Relaxed structures: P-3m1 Mg3Sb2(0001) on R-3m YOF(01-12)

3 cells of Mg3Sb2(0001) on 2 of YOF(01-12), with [01-10] along [2-1-10]; the film is strained by −2.8% and −4.1% in the plane and +2.2% along its normal. The learned potential PET-MAD placed the film on the substrate, for up to three pairs of terminations. DFT then relaxed up to 6 Å on each side of the interface, with the rest of the substrate held and the rest of the film rigid, and the same atoms of each slab alone.

The interface (24 F, 36 Mg, 24 O, 24 Sb and 24 Y atoms), relaxed in r2SCAN+rVV10:
132
Lattice="-7.5721 0 0 -3.786 -6.6469 0 0 0 60.48" pbc="T T F"
F -9.465 -5.396 6.848
F -5.679 -5.396 6.848
O -7.57 -2.043 6.989
O -3.784 -2.043 6.989
Y -7.569 -4.105 7.736
Y -3.783 -4.105 7.736
Y -5.678 -1.134 7.752
Y -1.892 -1.134 7.752
F -7.572 -6.372 8.466
F -3.786 -6.372 8.466
O -5.677 -3.281 8.576
O -1.891 -3.281 8.576
O -5.678 -0.912 10.005
O -1.892 -0.912 10.005
F -7.569 -4.372 10.089
F -3.783 -4.372 10.089
Y -5.679 -3.04 10.793
Y -1.893 -3.04 10.793
Y -7.572 -0.025 10.867
Y -3.786 -0.025 10.867
F -9.464 -5.332 11.563
F -5.678 -5.332 11.563
O -7.572 -2.155 11.639
O -3.786 -2.155 11.639
O -7.572 -6.466 13.137
O -3.786 -6.466 13.137
F -5.679 -3.313 13.196
F -1.893 -3.313 13.196
Y -7.572 -1.966 13.884
Y -3.786 -1.966 13.884
Y -9.465 -5.582 13.986
Y -5.679 -5.582 13.986
F -7.572 -4.235 14.674
F -3.786 -4.235 14.674
O -5.679 -1.081 14.733
O -1.893 -1.081 14.733
O -9.465 -5.388 16.233
O -5.679 -5.388 16.233
F -7.572 -2.235 16.292
F -3.786 -2.235 16.292
Y -5.679 -0.887 16.98
Y -1.893 -0.887 16.98
Y -7.572 -4.504 17.082
Y -3.786 -4.504 17.082
F -5.679 -3.156 17.77
F -1.893 -3.156 17.77
O -7.572 -0.003 17.83
O -3.786 -0.003 17.83
O -7.604 -4.313 19.326
O -3.767 -4.301 19.318
F -1.908 -1.177 19.411
F -5.668 -1.136 19.384
Y -3.799 -6.453 20.086
Y -7.579 -6.446 20.087
Y -5.682 -3.454 20.15
Y -9.474 -3.418 20.177
O -5.676 -5.553 20.847
F -7.525 -2.099 20.852
F -3.829 -2.093 20.911
O -9.495 -5.539 20.977
O -5.692 -3.394 22.418
O -1.889 -3.165 22.437
F -0.42 -0.212 22.542
F -3.59 -0.001 22.483
F -5.698 -0.965 22.811
Y -9.39 -5.358 23.196
Y -5.705 -5.376 23.245
Y -3.849 -2.385 23.211
Y -7.494 -2.324 23.183
O -3.736 -4.553 24.068
O -7.581 -4.398 24.138
F -2.346 -1.116 24.437
Mg -3.496 -5.211 25.956
Mg -7.303 -3.82 26.028
Sb -5.986 -1.198 25.976
Mg -3.143 -1.118 26.268
Sb -2.047 -3.386 27.447
Sb -5.773 -5.582 27.455
Mg -8.196 -1.187 28.772
Mg -8.209 -5.408 29.105
Mg -4.416 -3.516 29.101
Sb -3.192 -1.142 30.623
Sb -10.738 -5.628 30.658
Sb -6.948 -3.314 30.655
Mg -5.716 -5.577 31.723
Mg -1.93 -3.362 31.723
Mg -5.716 -1.146 31.723
Mg -10.74 -5.578 33.6
Mg -6.954 -3.363 33.6
Mg -3.168 -1.147 33.6
Sb -5.708 -5.578 34.672
Sb -1.922 -3.362 34.672
Sb -5.708 -1.146 34.672
Mg -8.229 -5.577 36.341
Mg -4.443 -3.362 36.341
Mg -0.657 -1.146 36.341
Sb -10.748 -5.578 38.011
Sb -6.962 -3.362 38.011
Sb -3.176 -1.147 38.011
Mg -5.716 -5.577 39.083
Mg -1.93 -3.362 39.083
Mg -5.716 -1.146 39.083
Mg -10.74 -5.578 40.96
Mg -6.954 -3.363 40.96
Mg -3.168 -1.147 40.96
Sb -5.708 -5.578 42.031
Sb -1.922 -3.362 42.031
Sb -5.708 -1.146 42.031
Mg -8.229 -5.577 43.701
Mg -4.443 -3.362 43.701
Mg -0.657 -1.146 43.701
Sb -10.748 -5.578 45.371
Sb -6.962 -3.362 45.371
Sb -3.176 -1.147 45.371
Mg -5.716 -5.577 46.442
Mg -1.93 -3.362 46.442
Mg -5.716 -1.146 46.442
Mg -10.74 -5.578 48.32
Mg -6.954 -3.363 48.32
Mg -3.168 -1.147 48.32
Sb -5.708 -5.579 49.393
Sb -1.922 -3.363 49.393
Sb -5.708 -1.148 49.393
Mg -8.225 -5.58 51.019
Mg -4.439 -3.364 51.019
Mg -8.225 -1.148 51.019
Sb -10.737 -5.579 52.748
Sb -6.951 -3.363 52.748
Sb -3.165 -1.147 52.748
Mg -5.707 -5.577 53.636
Mg -1.921 -3.362 53.636
Mg -5.707 -1.146 53.636

The strained slab of P-3m1 Mg3Sb2(0001) alone (36 Mg and 24 Sb atoms), relaxed in r2SCAN+rVV10:
60
Lattice="-7.5721 0 0 -3.786 -6.6469 0 0 0 40.32" pbc="T T F"
Mg -3.271 -5.575 6.556
Mg -7.057 -3.359 6.556
Mg -3.271 -1.144 6.556
Sb -5.811 -5.575 7.41
Sb -2.025 -3.36 7.41
Sb -5.811 -1.144 7.41
Mg -8.318 -5.578 9.137
Mg -4.531 -3.362 9.137
Mg -0.745 -1.147 9.137
Sb -3.265 -5.579 10.792
Sb -7.051 -3.363 10.792
Sb -3.265 -1.148 10.792
Mg -5.805 -5.579 11.861
Mg -2.019 -3.364 11.861
Mg -5.805 -1.148 11.861
Mg -3.257 -5.58 13.738
Mg -7.043 -3.365 13.738
Mg -3.257 -1.149 13.738
Sb -5.797 -5.58 14.81
Sb -2.011 -3.364 14.81
Sb -5.797 -1.148 14.81
Mg -8.318 -5.579 16.48
Mg -4.532 -3.363 16.48
Mg -0.746 -1.148 16.48
Sb -3.264 -5.58 18.149
Sb -7.051 -3.364 18.149
Sb -3.264 -1.149 18.149
Mg -5.805 -5.579 19.221
Mg -2.019 -3.364 19.221
Mg -5.805 -1.148 19.221
Mg -3.257 -5.58 21.098
Mg -7.043 -3.365 21.098
Mg -3.257 -1.149 21.098
Sb -5.797 -5.58 22.169
Sb -2.011 -3.364 22.169
Sb -5.797 -1.148 22.169
Mg -8.318 -5.579 23.839
Mg -4.532 -3.363 23.839
Mg -0.746 -1.148 23.839
Sb -3.264 -5.58 25.509
Sb -7.051 -3.364 25.509
Sb -3.264 -1.149 25.509
Mg -5.805 -5.579 26.581
Mg -2.019 -3.364 26.581
Mg -5.805 -1.148 26.581
Mg -3.257 -5.58 28.458
Mg -7.043 -3.365 28.458
Mg -3.257 -1.149 28.458
Sb -5.796 -5.581 29.531
Sb -2.01 -3.365 29.531
Sb -5.796 -1.15 29.531
Mg -8.313 -5.581 31.157
Mg -4.527 -3.366 31.157
Mg -0.741 -1.15 31.157
Sb -3.254 -5.581 32.886
Sb -7.04 -3.365 32.886
Sb -3.254 -1.149 32.886
Mg -5.795 -5.579 33.774
Mg -2.009 -3.364 33.774
Mg -5.795 -1.148 33.774
